Relaxed surfaces of Sc5Pt26Te10 (I-4)

Miller indices refer to the conventional cell with roughly a = 9.0 Å, c = 20.9 Å. A slab's termination, or an adsorbate's site, needn't be the most stable one. Unless it was free, the lattice is the bulk crystal's, which may come from another functional.

A (001) slab (52 Pt, 10 Sc and 20 Te atoms), relaxed in r2SCAN with the first 56 atoms held:
82
Lattice="8.9817 0 0 0 17.9634 0 0 0 25.3935" pbc="T T F"
Pt 7.181 0.914 10.707
Pt 0.897 1.787 10.729
Pt 3.611 2.695 10.711
Pt 0 4.491 10.746
Pt 5.37 6.287 10.711
Pt 8.084 7.194 10.729
Pt 1.801 8.067 10.707
Pt 7.181 9.896 10.707
Pt 0.897 10.769 10.729
Pt 3.611 11.676 10.711
Pt 0 13.473 10.746
Pt 5.37 15.269 10.711
Pt 8.084 16.176 10.729
Pt 1.801 17.049 10.707
Pt 6.314 3.62 10.78
Pt 2.668 5.362 10.78
Pt 6.314 12.601 10.78
Pt 2.668 14.344 10.78
Pt 0 0 12.697
Sc 2.703 0.885 12.674
Pt 5.419 1.796 12.684
Sc 8.097 2.703 12.72
Pt 1.796 3.563 12.71
Sc 4.491 4.491 12.697
Pt 7.186 5.419 12.71
Sc 0.885 6.279 12.72
Pt 3.563 7.186 12.684
Sc 6.279 8.097 12.674
Pt 0 8.982 12.697
Sc 2.703 9.867 12.674
Pt 5.419 10.778 12.684
Sc 8.097 11.684 12.72
Pt 1.796 12.545 12.71
Sc 4.491 13.473 12.697
Pt 7.186 14.401 12.71
Sc 0.885 15.261 12.72
Pt 3.563 16.167 12.684
Sc 6.279 17.078 12.674
Pt 4.491 0 14.648
Pt 3.62 2.668 14.614
Pt 5.362 6.314 14.614
Pt 4.491 8.982 14.648
Pt 3.62 11.65 14.614
Pt 5.362 15.295 14.614
Pt 7.194 0.897 14.665
Pt 0.914 1.801 14.686
Pt 6.287 3.611 14.683
Pt 2.695 5.37 14.683
Pt 8.067 7.181 14.686
Pt 1.787 8.084 14.665
Pt 7.194 9.879 14.665
Pt 0.914 10.782 14.686
Pt 6.287 12.593 14.683
Pt 2.695 14.352 14.683
Pt 8.067 16.163 14.686
Pt 1.787 17.066 14.665
Pt 4.471 0.01 7.538
Te 5.406 1.836 8.936
Te 3.573 16.127 8.935
Te 8.98 0.002 8.994
Te 1.796 3.577 9.009
Te 7.197 5.4 9.007
Te 3.577 7.149 8.997
Te 0.003 8.98 8.992
Te 5.406 10.812 8.997
Te 1.786 12.562 9.006
Te 7.185 14.387 9.007
Pt 4.491 8.981 10.699
Pt 4.49 0.001 10.75
Pt -0.001 4.489 14.645
Pt 0 13.475 14.69
Te 8.979 0.011 16.405
Te 5.409 1.792 16.384
Te 3.573 7.188 16.386
Te 0.002 8.971 16.398
Te 5.396 10.772 16.388
Te 1.827 12.56 16.394
Te 7.151 14.388 16.394
Te 3.585 16.175 16.387
Te 1.843 3.573 16.46
Te 7.141 5.408 16.461
Pt 0.008 4.503 17.849

A (310) slab (104 Pt, 20 Sc and 40 Te atoms), relaxed in r2SCAN with the first 62 atoms held:
164
Lattice="17.6576 0 0 -5.1855 16.879 0 0 0 26.4209" pbc="T T F"
Pt 2.327 0.75 11.772
Pt 13.059 0.951 11.799
Pt 6.544 1.688 11.79
Pt 0.011 2.376 11.824
Pt 10.765 2.619 11.774
Pt 15.427 4.122 11.791
Pt 8.475 4.3 11.79
Pt 13.123 5.798 11.794
Pt 6.195 5.996 11.807
Pt 10.822 7.477 11.79
Pt 3.927 7.699 11.782
Pt 8.541 9.183 11.787
Pt 1.615 9.385 11.785
Pt 6.263 10.893 11.789
Pt -0.641 11.137 11.807
Pt 3.935 12.523 11.757
Pt -2.918 12.778 11.79
Pt 1.701 14.26 11.808
Pt 12.502 14.473 11.773
Pt -0.571 15.955 11.79
Pt 10.164 16.115 11.796
Te 6.109 13.181 13.138
Te 10.309 13.83 13.131
Te 10.881 0.388 13.21
Sc 15.362 1.667 13.225
Te 2.212 2.969 13.222
Pt 13.089 3.376 13.21
Sc 10.788 5.047 13.195
Te 15.297 6.364 13.21
Pt 8.49 6.758 13.201
Te 1.761 7.143 13.196
Sc 6.238 8.467 13.214
Te 10.709 9.738 13.199
Pt 3.967 10.132 13.182
Te -2.826 10.533 13.225
Sc 1.667 11.815 13.21
Pt -0.617 13.519 13.239
Sc -2.875 15.201 13.207
Pt -5.171 16.852 13.22
Te 6.241 3.788 13.29
Te 1.669 16.462 13.282
Pt 2.318 0.734 14.634
Pt 13.048 0.932 14.647
Pt 0.017 2.413 14.631
Pt 10.78 2.635 14.622
Pt 15.394 4.12 14.627
Pt 8.468 4.321 14.625
Pt 13.116 5.83 14.63
Pt 6.212 6.074 14.648
Pt 10.788 7.46 14.597
Pt 3.934 7.714 14.631
Pt 8.554 9.196 14.648
Pt 1.697 9.41 14.613
Pt 6.282 10.891 14.631
Pt -0.641 11.051 14.636
Pt 3.994 12.565 14.613
Pt -2.931 12.766 14.639
Pt 8.212 13.503 14.631
Pt 12.433 14.434 14.614
Pt -0.563 15.937 14.632
Pt 10.142 16.115 14.631
Pt 1.678 14.191 14.664
Te 11.805 1.517 6.701
Te 1.386 1.957 6.743
Te 5.28 11.844 6.684
Te 7.091 4.751 6.797
Te -2.112 11.506 6.81
Te 0.854 15.48 6.804
Te 2.084 7.755 7.059
Te 15.329 6.129 7.36
Pt 13.213 3.477 7.63
Pt 8.553 6.728 7.635
Pt 3.785 9.943 7.579
Pt -0.632 13.499 7.575
Pt 12.421 16.855 7.6
Sc 15.421 1.671 7.736
Sc 10.856 5.13 7.72
Sc 6.214 8.34 7.73
Sc 1.606 11.753 7.745
Sc -2.959 15.211 7.693
Pt -0.139 6.943 8.526
Pt 2.297 0.747 8.904
Pt 13.097 0.963 8.925
Pt 10.849 2.674 8.894
Pt 13.191 5.849 8.927
Pt 10.738 7.491 8.928
Pt 8.513 9.051 8.883
Pt 6.215 10.773 8.887
Pt 3.939 12.477 8.886
Pt -2.946 12.803 8.926
Pt 1.676 14.224 8.946
Pt 12.425 14.548 8.894
Pt -0.596 15.96 8.929
Pt 10.245 16.144 8.919
Pt 0.072 2.479 8.969
Pt 15.45 4.109 8.966
Pt 8.506 4.268 8.954
Pt 6.164 5.926 8.951
Pt 3.866 7.596 8.965
Pt 1.533 9.333 9.031
Pt -0.713 11.066 8.993
Te 8.404 11.329 10.234
Te 4.458 1.362 10.263
Te 8.671 2.001 10.252
Te 0.004 4.733 10.329
Te 12.936 8.065 10.297
Te 12.539 12.278 10.265
Te 3.865 14.748 10.276
Te 8.044 15.611 10.276
Sc 0 0.004 10.357
Pt 15.376 1.7 10.45
Sc 13.111 3.392 10.385
Pt 10.834 5.045 10.416
Te 4.028 5.394 10.401
Sc 8.509 6.724 10.374
Pt 6.2 8.421 10.437
Te -0.692 8.799 10.4
Sc 3.921 10.094 10.36
Pt 1.628 11.806 10.414
Sc -0.622 13.532 10.397
Pt -2.858 15.204 10.408
Sc 8.48 6.736 15.946
Pt 6.248 8.495 15.913
Sc 3.979 10.198 15.918
Pt -2.885 15.145 15.893
Sc -5.133 16.855 15.938
Pt 15.413 1.785 16.04
Sc 13.141 3.438 16.04
Pt 10.83 5.024 15.982
Sc -0.683 13.407 15.998
Pt 1.602 11.861 16.053
Te 12.956 8.161 16.188
Te -0.393 8.747 16.219
Te 8.15 15.558 16.316
Te 8.281 11.219 16.466
Te 4.342 5.921 16.668
Te 12.009 13.521 17.06
Te -0.134 16.76 17.134
Te -0.059 3.142 17.182
Te 3.641 13.307 17.19
Pt 11.04 2.458 17.253
Te 8.773 3.779 17.278
Pt 15.363 4.383 17.337
Pt 2.488 0.495 17.429
Pt 13.215 1.054 17.403
Pt 13.033 5.859 17.407
Pt 10.762 7.475 17.371
Pt -0.785 11.029 17.393
Pt -3.112 12.694 17.414
Pt 1.286 14.451 17.372
Pt 1.733 9.516 17.45
Pt 10.41 16.267 17.478
Pt 8.393 8.743 17.694
Pt 6.15 10.402 17.704
Pt 4.127 8.348 17.771
Pt -2.556 8.602 17.829
Pt 6.381 6.836 17.933
Pt -1.41 14.774 18.115
Pt -4.261 15.286 18.17
Pt 0.003 0.884 18.35
Pt 8.809 6.108 18.439
Pt 3.688 10.997 18.384
Te 14.966 6.28 19.01
Te -2.63 10.876 19.139

A (100) slab (78 Pt, 15 Sc and 30 Te atoms), relaxed in r2SCAN with the first 41 atoms held:
123
Lattice="8.9817 0 0 0 20.9869 0 0 0 27.6716" pbc="T T F"
Te 5.432 6.756 11.941
Sc 5.376 0.023 12.047
Pt 0.871 1.917 12.013
Pt 0.897 8.525 12.048
Pt 5.419 10.481 12.04
Pt 0.914 12.483 12.035
Te 5.407 14.195 12.046
Pt 0.879 19.001 12.04
Pt 2.695 0.013 12.908
Te 2.596 3.738 12.895
Pt 7.181 8.504 12.921
Pt 7.194 12.461 12.938
Te 2.701 17.285 12.92
Pt 7.186 1.986 12.956
Sc 2.703 10.47 12.951
Pt 7.159 19.07 12.964
Sc 0 0 13.836
Pt 4.491 1.999 13.836
Pt 4.491 5.247 13.836
Te 0 6.778 13.836
Pt 4.491 8.495 13.836
Pt 0 10.493 13.836
Pt 4.491 12.444 13.836
Te 0 14.209 13.836
Pt 4.491 19.036 13.836
Pt 1.796 1.986 14.715
Sc 6.279 10.47 14.721
Pt 1.787 12.461 14.733
Pt 1.823 19.07 14.707
Pt 6.287 0.013 14.764
Te 6.386 3.738 14.777
Pt 1.801 8.504 14.75
Te 6.281 17.285 14.751
Sc 3.606 0.023 15.624
Pt 8.084 8.525 15.623
Pt 3.563 10.481 15.632
Pt 8.067 12.483 15.636
Te 3.575 14.195 15.626
Pt 8.102 19.001 15.632
Pt 8.11 1.917 15.658
Te 3.55 6.756 15.731
Pt 5.795 20.274 6.443
Te 0.564 2.109 6.755
Pt 3.7 10.582 6.965
Te 0.673 18.009 7.086
Pt 5.204 1.545 7.554
Te 5.455 8.519 7.572
Sc 1.056 10.538 7.642
Pt 0.828 20.685 7.636
Pt 5.263 12.551 7.724
Te 5.046 18.46 8.018
Te 7.304 14.087 8.135
Pt 2.568 1.777 8.398
Pt 7.178 10.562 8.443
Pt 2.769 8.623 8.486
Pt 2.694 12.515 8.47
Sc 7.233 20.884 8.507
Pt 2.602 18.782 8.658
Pt 8.971 16.032 8.898
Te 4.417 3.509 9.045
Pt 0 1.888 9.312
Pt 8.937 8.698 9.258
Pt 0.01 12.422 9.256
Sc 4.491 10.623 9.485
Pt 8.941 18.848 9.47
Pt 4.425 20.869 9.459
Te 1.664 6.874 10.064
Te 1.7 14.311 10.104
Pt 6.263 1.921 10.198
Pt 6.281 8.569 10.152
Pt 1.802 10.528 10.337
Pt 6.377 12.592 10.26
Pt 6.224 18.929 10.309
Sc 1.761 20.907 10.257
Te 8.055 3.622 11.049
Pt 3.559 1.99 11.096
Sc 8.07 10.507 11.115
Pt 3.588 8.488 11.191
Pt 3.566 12.515 11.226
Te 7.968 17.146 11.201
Pt 3.586 19.006 11.165
Pt 8.051 20.952 11.186
Pt 5.415 12.515 16.446
Pt 5.393 8.488 16.48
Te 1.014 17.146 16.471
Pt 5.396 19.006 16.506
Pt 0.931 20.952 16.486
Pt 5.423 1.99 16.576
Te 0.927 3.622 16.622
Sc 0.912 10.507 16.556
Pt 7.18 10.528 17.335
Pt 2.604 12.592 17.412
Pt 2.758 18.929 17.363
Sc 7.22 20.907 17.414
Pt 2.719 1.921 17.474
Pt 2.7 8.569 17.519
Te 7.317 6.874 17.607
Te 7.281 14.311 17.568
Sc 4.491 10.623 18.187
Pt 0.041 18.848 18.202
Pt 4.557 20.869 18.212
Pt 0 1.888 18.36
Pt 0.044 8.698 18.414
Pt 8.972 12.422 18.416
Te 4.565 3.509 18.626
Pt 0.01 16.032 18.774
Pt 6.38 18.782 19.013
Pt 6.213 8.623 19.185
Pt 1.803 10.562 19.229
Pt 6.288 12.515 19.201
Sc 1.748 20.884 19.165
Pt 6.414 1.777 19.274
Te 1.678 14.087 19.537
Te 3.936 18.46 19.653
Pt 3.718 12.551 19.948
Sc 7.926 10.538 20.03
Pt 8.154 20.685 20.035
Pt 3.778 1.545 20.118
Te 3.527 8.519 20.099
Te 8.309 18.009 20.586
Pt 5.281 10.582 20.707
Te 8.418 2.109 20.917
Pt 3.187 20.274 21.228

A (001) slab (26 Pt, 5 Sc and 10 Te atoms), relaxed in r2SCAN with the first 20 atoms held:
41
Lattice="8.9817 0 0 0 8.9817 0 0 0 23.8847" pbc="T T F"
Pt 4.491 0 10.746
Pt 7.194 0.897 10.729
Pt 0.914 1.801 10.707
Pt 6.287 3.611 10.711
Pt 0 4.491 10.698
Pt 2.695 5.37 10.711
Pt 8.067 7.181 10.707
Pt 1.787 8.084 10.729
Pt 3.62 2.668 10.78
Pt 5.362 6.314 10.78
Pt 0 0 12.697
Sc 2.703 0.885 12.72
Pt 5.419 1.796 12.71
Sc 8.097 2.703 12.674
Pt 1.796 3.563 12.684
Sc 4.491 4.491 12.697
Pt 7.186 5.419 12.684
Sc 0.885 6.279 12.674
Pt 3.563 7.186 12.71
Sc 6.279 8.097 12.72
Pt 0 4.491 7.546
Te 1.847 3.564 8.926
Te 7.135 5.418 8.926
Te 0 0 8.993
Te 5.41 1.793 9.007
Te 3.572 7.189 9.007
Pt 0 4.491 14.641
Pt 4.491 0 14.678
Pt 7.19 0.906 14.671
Pt 0.897 1.794 14.661
Pt 3.598 2.697 14.666
Pt 6.296 3.598 14.657
Pt 2.686 5.384 14.657
Pt 5.384 6.285 14.666
Pt 8.085 7.188 14.661
Pt 1.792 8.076 14.671
Te 0 0 16.397
Te 5.389 1.807 16.397
Te 1.788 3.592 16.386
Te 7.194 5.389 16.386
Te 3.593 7.175 16.397

A (121) slab (78 Pt, 15 Sc and 30 Te atoms), relaxed in r2SCAN with the first 41 atoms held:
123
Lattice="12.2657 0 0 -2.4004 17.4937 0 0 0 26.1447" pbc="T T F"
Pt 10.908 3.068 11.429
Pt 0.662 6.531 11.395
Pt 4.567 13.568 11.413
Pt 6.511 17.08 11.415
Pt 2.635 10.056 11.465
Sc 11.58 0.371 11.794
Sc 1.333 3.85 11.782
Sc 3.288 7.368 11.791
Sc 5.283 10.864 11.808
Sc 7.223 14.388 11.778
Pt 4.008 4.667 12.148
Pt 2.027 1.148 12.154
Pt 5.967 8.153 12.18
Pt 7.954 11.669 12.176
Pt 9.89 15.174 12.157
Te 11.061 7.603 12.955
Te 2.756 14.588 13.049
Te 9.087 4.098 13.065
Te 0.775 11.089 13.086
Te 7.074 0.615 13.166
Pt 9.57 1.508 13.402
Pt 11.558 5.023 13.377
Pt 1.254 8.497 13.381
Pt 3.264 11.994 13.397
Pt 5.213 15.525 13.398
Pt 1.951 5.786 13.748
Pt 5.941 12.805 13.739
Pt 0 2.306 13.763
Pt 3.946 9.288 13.792
Pt 7.892 16.331 13.774
Pt 2.667 3.098 14.13
Pt 4.58 6.599 14.135
Pt 6.643 10.088 14.139
Pt 8.565 13.656 14.112
Pt -1.7 17.108 14.137
Te 3.179 0.513 14.462
Te 5.131 4.002 14.457
Te 7.092 7.406 14.46
Te 9.169 11.093 14.471
Te -1.198 14.531 14.461
Pt 9.421 8.521 14.75
Pt 7.728 16.413 7.418
Pt 1.528 5.986 7.532
Pt 3.65 9.468 7.523
Pt 11.748 2.64 7.558
Pt 5.386 13.105 7.561
Sc 0.1 0.099 7.899
Sc 1.984 3.427 7.932
Sc 3.96 6.896 7.886
Sc 5.981 10.567 7.907
Sc 7.869 13.892 7.905
Pt 6.318 7.981 8.142
Pt -2.019 14.997 8.127
Pt 4.469 4.314 8.231
Pt 2.592 0.871 8.295
Pt 8.458 11.362 8.259
Te 7.933 0.136 8.411
Te 1.596 10.622 8.818
Te -0.423 7.165 8.938
Te 9.781 3.685 9.045
Te 3.454 14.198 9.048
Pt 10.182 1.11 9.412
Pt 5.857 15.212 9.43
Pt -0.044 4.623 9.484
Pt 1.971 8.119 9.463
Pt 3.908 11.623 9.482
Pt 0.639 1.919 9.906
Pt 2.658 5.405 9.899
Pt 6.578 12.447 9.916
Pt 8.51 15.948 9.932
Pt 4.611 8.948 9.957
Pt 5.313 6.216 10.212
Pt 9.275 13.225 10.229
Te -0.547 14.159 10.188
Pt -1.043 16.729 10.238
Pt 3.357 2.7 10.266
Te 7.761 7.148 10.254
Pt 7.303 9.723 10.255
Te 5.872 3.535 10.395
Te 3.973 0.114 10.481
Pt 6.537 0.925 10.524
Te 9.788 10.631 10.462
Pt -0.077 6.962 15.321
Pt 3.868 13.932 15.34
Pt 10.241 3.452 15.373
Pt 1.922 10.436 15.358
Pt 5.903 17.47 15.4
Sc 10.959 0.752 15.74
Sc 0.636 4.259 15.718
Sc 2.597 7.731 15.723
Sc 4.62 11.23 15.717
Sc 6.564 14.746 15.732
Pt 1.362 1.578 16.078
Pt 3.316 5.038 16.107
Pt 5.302 8.509 16.075
Pt 7.296 12.032 16.1
Pt 9.249 15.49 16.095
Pt 0.109 16.32 16.593
Te 10.476 7.958 17.142
Pt 10.871 5.401 17.228
Pt 0.616 8.89 17.249
Pt 2.552 12.339 17.235
Te 2.146 14.886 17.197
Pt 4.557 15.874 17.23
Te 6.669 0.933 17.313
Pt 9.035 1.873 17.337
Pt 11.675 2.666 17.628
Pt 1.258 6.187 17.586
Pt 3.321 9.641 17.591
Pt 5.231 13.187 17.569
Pt 7.279 16.655 17.584
Pt 2.041 3.483 17.992
Pt 3.921 6.96 18.013
Pt 5.97 10.471 17.991
Pt 7.878 13.977 18.022
Pt -2.33 17.458 17.979
Te 2.433 0.968 18.461
Te 6.231 7.962 18.478
Te 10.203 14.944 18.521
Te 9.692 3.831 18.874
Te 1.311 10.773 18.85
Te 2.702 5.365 19.609
Te 6.668 12.342 19.593

A (110) slab (52 Pt, 10 Sc and 20 Te atoms), relaxed in r2SCAN with the first 28 atoms held:
82
Lattice="12.2657 0 0 -5.6888 10.8667 0 0 0 27.5995" pbc="T T F"
Pt 1.337 2.185 11.922
Te -1.843 4.105 11.909
Sc 4.582 7.616 11.887
Te 4.493 0.204 12.002
Pt 3.996 2.761 12.545
Pt 0.622 4.828 12.542
Pt 7.231 8.244 12.499
Pt 3.898 10.277 12.524
Sc 0 0 13.172
Te 6.467 3.51 13.172
Pt 3.288 5.433 13.172
Te 0.11 7.357 13.172
Pt 2.626 0.637 13.844
Pt -0.72 2.647 13.82
Pt 5.985 6.046 13.798
Pt 2.588 8.076 13.801
Te 8.48 6.792 14.342
Pt 5.261 8.668 14.421
Te 2.086 10.596 14.434
Sc 1.955 3.275 14.457
Pt 10.277 0.417 15.077
Pt 4.646 3.876 15.07
Pt 1.262 5.927 15.092
Pt -4.325 9.284 15.064
Pt 0.636 1.076 15.734
Te 9.674 2.936 15.673
Sc 3.974 6.521 15.709
Te -1.868 10.03 15.729
Te 0.493 4.532 6.67
Pt -5.436 10.643 7.443
Pt 5.338 6.212 7.463
Pt 2.877 7.682 7.526
Pt -0.537 2.351 7.58
Te 4.363 1.504 7.682
Pt 2.125 3.126 8.166
Sc 5.202 8.701 8.176
Pt 10.321 0.481 8.781
Pt 4.639 3.816 8.819
Pt 1.244 5.775 8.802
Te -4.023 8.983 9.013
Te 7.03 4.749 9.085
Te 0.81 8.424 9.117
Sc 0.742 1.176 9.543
Pt 5.859 0.164 9.557
Pt 3.876 6.426 9.57
Pt -0.052 3.75 9.999
Pt 6.635 7.173 9.989
Pt 3.214 9.168 9.994
Pt 3.412 1.643 10.09
Te 8.326 0.851 10.406
Sc 2.625 4.302 10.67
Pt 5.903 9.782 10.715
Pt 10.89 1.581 11.312
Pt 5.367 4.975 11.277
Pt 1.881 7.001 11.262
Pt -3.658 10.328 11.298
Pt 3.317 1.708 16.328
Pt 6.667 7.087 16.32
Pt 3.211 9.177 16.331
Pt -0.08 3.816 16.363
Pt 2.622 4.411 16.894
Sc 5.938 9.774 16.947
Te 5.666 2.456 17.238
Pt -2.4 4.918 17.406
Pt 10.836 1.554 17.599
Pt 5.304 5.013 17.641
Pt 1.862 7.048 17.572
Pt -3.655 10.358 17.626
Sc 1.235 2.149 18.134
Pt 4.625 7.641 18.123
Te 7.719 5.762 18.437
Te 1.57 9.473 18.416
Te -0.022 5.447 18.462
Pt 7.254 8.26 18.797
Pt 3.974 10.217 18.827
Pt 3.795 3.031 18.982
Sc 3.283 5.613 19.298
Pt -5.676 10.864 19.467
Pt 1.433 3.968 20.072
Te 10.296 1.491 20.186
Te -3.356 9.753 20.219
Pt 2.274 1.489 20.41

A (110) slab (78 Pt, 15 Sc and 30 Te atoms), relaxed in r2SCAN with the first 29 atoms held:
123
Lattice="12.2657 0 0 -5.6888 10.8667 0 0 0 33.9505" pbc="T T F"
Pt 10.277 0.417 15.077
Pt 4.646 3.876 15.07
Pt 1.262 5.927 15.092
Pt -4.325 9.284 15.064
Pt 0.636 1.076 15.734
Te 9.674 2.936 15.673
Sc 3.974 6.521 15.709
Te -1.868 10.03 15.729
Pt 3.313 1.707 16.347
Pt -0.066 3.752 16.347
Pt -2.844 5.433 16.347
Pt 6.643 7.115 16.347
Pt 3.264 9.16 16.347
Te 5.802 2.436 16.965
Pt 2.631 4.371 16.961
Te -0.515 6.368 17.022
Sc 5.931 9.755 16.986
Pt 10.888 1.566 17.603
Pt 5.323 4.959 17.631
Pt 1.997 7.002 17.618
Pt -3.679 10.386 17.624
Sc 1.294 2.182 18.238
Pt 4.626 7.618 18.273
Te 1.446 9.538 18.26
Te 7.781 5.638 18.353
Pt 3.942 2.811 18.85
Pt 0.61 4.843 18.875
Pt 7.285 8.194 18.896
Pt 3.91 10.262 18.894
Te 0.57 4.485 6.672
Pt 5.351 6.19 7.498
Pt 2.913 7.646 7.531
Pt -5.375 10.627 7.488
Pt -0.485 2.327 7.606
Te 4.365 1.475 7.733
Pt 2.161 3.096 8.232
Sc 5.231 8.684 8.184
Pt 10.356 0.462 8.775
Pt 1.288 5.74 8.811
Pt 4.671 3.783 8.88
Te -3.989 8.947 9.037
Te 7.058 4.748 9.07
Te 0.829 8.38 9.094
Pt 5.87 0.103 9.538
Sc 0.772 1.152 9.609
Pt 3.885 6.408 9.606
Pt 0.003 3.722 10.008
Pt 6.635 7.161 10.009
Pt 3.226 9.139 9.994
Pt 3.436 1.625 10.171
Te 8.336 0.84 10.35
Sc 2.654 4.275 10.731
Pt 5.898 9.776 10.721
Pt 10.902 1.565 11.325
Pt 5.379 4.962 11.306
Pt 1.865 6.98 11.273
Pt -3.642 10.296 11.32
Te -1.834 4.098 11.817
Sc 4.572 7.588 11.937
Te 4.581 0.055 11.953
Pt 1.354 2.183 12.052
Pt 7.216 8.249 12.494
Pt 3.849 10.289 12.489
Pt 4.033 2.702 12.628
Pt 0.592 4.827 12.569
Te 6.494 3.494 13.153
Pt 3.294 5.422 13.203
Te 0.081 7.368 13.16
Sc 6.567 10.852 13.198
Pt 2.664 0.568 13.827
Pt -0.735 2.646 13.832
Pt 6.003 6.034 13.819
Pt 2.568 8.076 13.804
Te 8.491 6.809 14.28
Te 2.096 10.592 14.404
Sc 1.959 3.266 14.485
Pt 5.246 8.655 14.462
Pt 0.015 0.004 19.479
Sc 3.276 5.45 19.515
Te 9.077 1.898 19.591
Te -2.537 8.951 19.574
Pt -0.724 2.663 20.131
Pt 2.669 0.619 20.166
Pt 5.909 6.056 20.181
Pt 2.56 8.135 20.18
Te -1.221 5.208 20.748
Te 5.121 1.39 20.807
Pt 1.951 3.278 20.758
Sc 5.262 8.725 20.77
Pt 10.273 0.456 21.428
Pt 4.64 3.896 21.42
Pt 1.257 5.958 21.382
Pt -4.319 9.286 21.46
Sc 0.653 1.127 22.028
Pt 3.908 6.572 22.011
Te 7.098 4.629 22.143
Te 0.637 8.542 22.06
Pt -0.103 3.798 22.643
Pt 3.32 1.716 22.7
Pt 6.59 7.168 22.688
Pt 3.182 9.314 22.706
Pt 5.902 9.865 23.244
Sc 2.603 4.427 23.266
Te -3.345 7.924 23.685
Pt 0.852 10.528 23.745
Pt 10.816 1.662 23.884
Pt 1.825 7.069 23.901
Pt 5.271 4.981 23.984
Pt -3.713 10.502 24.013
Pt 1.281 2.279 24.453
Sc 4.494 7.633 24.462
Te -1.774 4.082 24.736
Te 8.917 0.105 24.792
Te 4.381 0.404 24.847
Pt 3.891 2.91 25.149
Pt 0.623 4.872 25.117
Pt 7.03 8.536 25.377
Sc -0.053 0.247 25.647
Pt 3.226 5.519 25.79
Pt 4.65 9.479 26.398
Te 1.239 7.019 26.477
Te 5.521 4.405 26.6
Pt 5.467 7.007 26.776

A (211) slab (78 Pt, 15 Sc and 30 Te atoms), relaxed in r2SCAN with the first 45 atoms held:
123
Lattice="12.2657 0 0 2.4004 17.4937 0 0 0 26.5149" pbc="T T F"
Te 12.074 15.666 11.175
Sc 11.62 2.42 11.421
Pt 6.298 7.683 11.444
Pt 7.047 14.571 11.395
Te 1.204 6.753 11.642
Pt 7.685 5.216 11.832
Pt 8.385 12.088 11.792
Pt 3.036 17.422 11.794
Te 2.51 10.638 11.9
Pt 8.952 2.743 12.232
Pt 9.631 9.568 12.205
Sc 4.355 14.909 12.185
Te 3.821 1.708 12.492
Pt 10.277 0.303 12.645
Te 5.174 5.59 12.617
Pt 11.012 7.123 12.561
Pt 5.689 12.431 12.599
Pt 12.332 4.649 12.974
Sc 6.982 9.931 13.004
Pt 13.946 15.263 13.006
Te 8.867 14.224 13.297
Pt 1.364 2.162 13.383
Pt 8.319 7.428 13.399
Pt 3.022 12.766 13.405
Te 7.774 0.711 13.493
Pt 2.844 6.216 13.585
Pt 5.027 17.144 13.713
Sc 9.663 4.97 13.785
Pt 4.311 10.275 13.819
Te 11.491 9.232 14.097
Pt 10.95 2.502 14.205
Pt 5.623 7.782 14.195
Pt 6.397 14.694 14.153
Te 12.823 13.211 14.257
Pt 7.698 12.19 14.542
Sc 0 0 14.571
Pt 6.951 5.299 14.576
Pt 9.002 9.688 14.938
Pt 3.738 15.004 14.942
Pt 8.277 2.828 14.998
Te 1.903 4.222 14.961
Te 3.097 8.297 15.12
Pt 10.335 7.203 15.34
Pt 9.587 0.315 15.389
Sc 5.043 12.546 15.366
Pt 3.92 15.236 7.312
Pt 1.189 4.119 7.398
Te 10.222 0.997 7.516
Te 11.874 8.445 7.552
Te 10.02 13.777 7.559
Sc 8.28 9.728 7.656
Pt 2.514 1.649 7.845
Pt 4.883 12.674 7.841
Pt 9.575 7.306 7.926
Pt 6.035 16.809 8.098
Te 2.272 13.365 8.191
Sc 10.959 4.839 8.35
Pt 5.781 10.235 8.272
Pt 7.637 14.353 8.542
Pt 7.062 7.599 8.65
Pt 12.204 2.23 8.704
Pt 8.337 5.251 9.025
Pt 8.949 11.937 8.986
Te 3.117 3.911 9.073
Sc 3.562 17.194 9.117
Pt 11.996 13.753 9.264
Pt 9.616 2.7 9.41
Te 4.616 8.123 9.358
Pt 10.387 9.556 9.442
Pt 5.076 14.766 9.585
Pt 11.648 7.047 9.777
Te 8.034 16.568 9.787
Pt 10.827 0.15 9.903
Sc 6.367 12.313 9.936
Te 7.197 3.157 10.203
Pt 0.742 4.583 10.172
Pt 7.657 9.85 10.324
Pt 2.248 15.026 10.278
Pt 1.994 2.06 10.61
Sc 8.989 7.362 10.623
Pt 3.641 12.667 10.623
Te 10.896 11.714 10.828
Pt 5.732 17.058 11.007
Pt 10.343 4.87 11.053
Pt 4.969 10.145 11.084
Pt 11.684 4.767 15.725
Pt 6.33 10.069 15.693
Pt 13.332 15.346 15.727
Te 6.894 16.95 15.688
Te 5.882 3.272 16.011
Sc 7.603 7.561 16.113
Pt 2.403 12.854 16.127
Pt 0.669 2.21 16.188
Pt 8.894 5.071 16.479
Te 9.493 11.779 16.529
Pt 4.396 17.323 16.456
Pt 3.665 10.462 16.591
Sc 10.28 2.609 16.851
Pt 5.788 14.851 16.872
Te 10.56 15.9 16.864
Pt 4.89 7.882 16.952
Pt 11.655 0.007 17.299
Pt 7.07 12.278 17.348
Pt 6.261 5.406 17.35
Te 11.91 6.716 17.522
Sc 3.155 15.149 17.616
Pt 8.323 9.725 17.703
Pt 7.704 2.884 17.863
Pt 8.128 16.3 17.99
Pt 9.452 7.371 18.06
Pt 4.51 12.739 18.117
Pt 9.102 0.416 18.205
Pt 12.672 15.381 18.309
Sc 5.758 10.112 18.365
Pt 10.46 4.872 18.569
Pt 14.036 13.239 18.667
Te 0.397 1.876 18.836
Pt 6.966 7.717 18.788
Te 2.861 10.863 19.074
Te 6.764 14.153 19.146
Te 6.776 0.836 19.237
Te 4.737 6.445 19.166
Pt 10.21 2.456 19.431
